Relaxed structures: Pm-3m TmAu(100) on Ibam SiS2(010)

5 cells of TmAu(100) on 2 of SiS2(010), with [02-1] along [101]; the film is strained by +0.5% and −0.4% in the plane and +0.0% along its normal. The learned potential PET-MAD placed the film on the substrate, for up to three pairs of terminations. DFT then relaxed up to 6 Å on each side of the interface, with the rest of the substrate held and the rest of the film rigid, and the same atoms of each slab alone.

The interface (20 Au, 32 S, 16 Si and 20 Tm atoms), relaxed in r2SCAN+rVV10:
88
Lattice="5.5245 5.5796 0 -5.5245 5.5796 0 0 0 44.8" pbc="T T F"
S -0.003 3.941 6.734
S -2.764 7.226 6.73
S 2.76 7.226 6.73
S -0.003 9.521 6.734
Si -1.384 2.793 7.884
Si 1.379 2.792 7.883
Si -1.384 8.373 7.884
Si 1.379 8.372 7.883
S -0.002 1.631 9.02
S -2.765 3.947 9.025
S 2.759 3.947 9.025
S -0.002 7.21 9.02
S 0 4.412 11.594
S -2.762 6.747 11.594
S 2.762 6.747 11.594
S 0 9.992 11.594
Si -4.143 5.58 12.722
Si -1.381 5.58 12.722
Si 1.381 5.58 12.722
Si 4.143 5.58 12.722
S 0 1.167 13.85
S -2.762 4.412 13.85
S 2.762 4.412 13.85
S 0 6.747 13.85
S 0 3.957 16.34
S -2.762 7.202 16.34
S 2.762 7.202 16.34
S 0 9.537 16.34
Si -1.381 2.79 17.469
Si 1.381 2.79 17.469
Si -1.381 8.369 17.469
Si 1.381 8.369 17.469
S 0 1.623 18.597
S -2.762 3.957 18.597
S 2.762 3.957 18.597
S 0 7.202 18.597
S 0.054 4.589 21.099
S 3.193 6.38 21.453
S -4.205 6.449 21.794
S -1.177 7.578 21.938
Si 1.858 4.732 22.207
Si -1.467 5.417 22.469
Si -0.596 0.771 22.695
Si 2.453 2.504 22.905
S 4.393 4.731 24.099
S 1.136 5.385 24.241
S -0.285 2.105 24.467
Tm -0.45 7.671 24.528
S 1.889 8.89 24.498
Tm -1.32 4.452 25.314
Tm 2.975 6.728 25.641
Tm 2.017 3.248 25.719
Tm -4.702 5.445 25.768
Au -2.175 6.643 26.91
Au 4.015 4.7 27.54
Au 0.789 5.654 27.49
Au -0.342 2.523 27.591
Au -3.282 3.556 27.568
Tm -0.263 8.023 28.897
Tm -4.684 5.767 29.132
Tm 1.929 3.485 29.179
Tm -1.363 4.727 29.181
Tm 3.012 6.841 29.201
Au -0.282 2.413 30.936
Au 4.138 4.645 30.936
Au 0.823 5.761 30.936
Au -2.491 6.876 30.936
Au 1.928 9.108 30.936
Tm 1.928 3.529 32.691
Tm -1.387 4.645 32.691
Tm -4.701 5.761 32.691
Tm 3.033 6.876 32.691
Tm -0.282 7.992 32.691
Au -0.284 2.416 34.486
Au 4.136 4.648 34.486
Au 0.821 5.764 34.486
Au -2.493 6.88 34.486
Au 1.926 9.112 34.486
Tm 1.922 3.528 36.338
Tm -1.392 4.644 36.338
Tm -4.707 5.76 36.338
Tm 3.027 6.876 36.338
Tm -0.287 7.992 36.338
Au -0.29 2.413 37.946
Au 4.13 4.645 37.946
Au 0.815 5.761 37.946
Au -2.5 6.877 37.946
Au 1.92 9.109 37.946

The strained slab of Pm-3m TmAu(100) alone (20 Au and 20 Tm atoms), relaxed in r2SCAN+rVV10:
40
Lattice="5.5245 5.5796 0 -5.5245 5.5796 0 0 0 25.6" pbc="T T F"
Tm 1.91 3.508 6.795
Tm -1.405 4.624 6.795
Tm -4.72 5.74 6.795
Tm 3.014 6.856 6.795
Tm -0.3 7.972 6.795
Au -0.3 2.393 8.318
Au 4.119 4.625 8.318
Au 0.805 5.74 8.318
Au -2.51 6.856 8.318
Au 1.91 9.088 8.318
Tm 1.91 3.507 10.239
Tm -1.405 4.623 10.239
Tm -4.72 5.739 10.239
Tm 3.015 6.855 10.239
Tm -0.3 7.971 10.239
Au -0.301 2.39 11.991
Au 4.119 4.622 11.991
Au 0.804 5.738 11.991
Au -2.511 6.854 11.991
Au 1.909 9.086 11.991
Tm 1.909 3.506 13.745
Tm -1.406 4.622 13.745
Tm -4.721 5.738 13.745
Tm 3.014 6.854 13.745
Tm -0.301 7.97 13.745
Au -0.303 2.394 15.54
Au 4.117 4.625 15.54
Au 0.802 5.741 15.54
Au -2.513 6.857 15.54
Au 1.907 9.089 15.54
Tm 1.903 3.505 17.393
Tm -1.412 4.621 17.393
Tm -4.726 5.737 17.393
Tm 3.008 6.853 17.393
Tm -0.307 7.969 17.393
Au -0.309 2.391 19
Au 4.111 4.623 19
Au 0.796 5.739 19
Au -2.519 6.855 19
Au 1.901 9.086 19
